Crystal record: Mg4Bi2S (P4/mmm)

This crystal was derived from Mg4As2S (P4/mmm; itself a randomly generated crystal) by replacing As by Bi.

Structure relaxed by r2SCAN in our DFT code. Relaxed separately: PBE (VASP) and the machine-learned potential SevenNet-l3i5.

Computing times, on virtual CPUs of a shared Intel Xeon (Granite Rapids) server
Method | k-points | One run
r2SCAN (our DFT code) | 6×6×7 | 2.1 min on 1 CPU
r2SCAN (VASP) | 6×6×7 | not given
PBE (VASP) | 6×6×7 | not given
r2SCAN+D3(BJ) (VASP) | 6×6×7 | not given
SevenNet-l3i5 | n/a | under 1 s on 1 CPU
One run is the wall time to compute the 7-atom cell from scratch, at fixed geometry with those k-points, plus any analysis of its bands, orbitals and charges, which differs between methods.

A machine-learned potential finds that this structure, once disturbed, distorts and gains at least 178 meV per atom. The density of states is a broadened average over interpolated bands, and can be 20% or more from the value at the Fermi level itself. The formation energy's elemental references include the S8 molecule.

The crystal is tetragonal, P4/mmm (No. 123), with a = 5.830 Å, c = 5.634 Å. Its sites are Mg 1b (0, 0, 1/2), 2f (0, 1/2, 0), 1d (1/2, 1/2, 1/2); S 1c (1/2, 1/2, 0); Bi 2e (0, 1/2, 1/2).

Method | Formation energy (eV/atom) | Volume per atom (Å³) | Bulk modulus (GPa) | Density of states at E_F (states/eV per atom)
r2SCAN | −0.305 | 27.36 | n/a | 0.32
PBE | −0.211 | 27.90 | n/a | 0.35
SevenNet-l3i5 | −0.241 | 28.30 | 35 | n/a

It has no band gap in r2SCAN, and the states at the Fermi level are mainly Bi p.

At 0 K, SevenNet-l3i5 finds it unstable, with imaginary vibration at the zone centre (down to 185i cm⁻¹).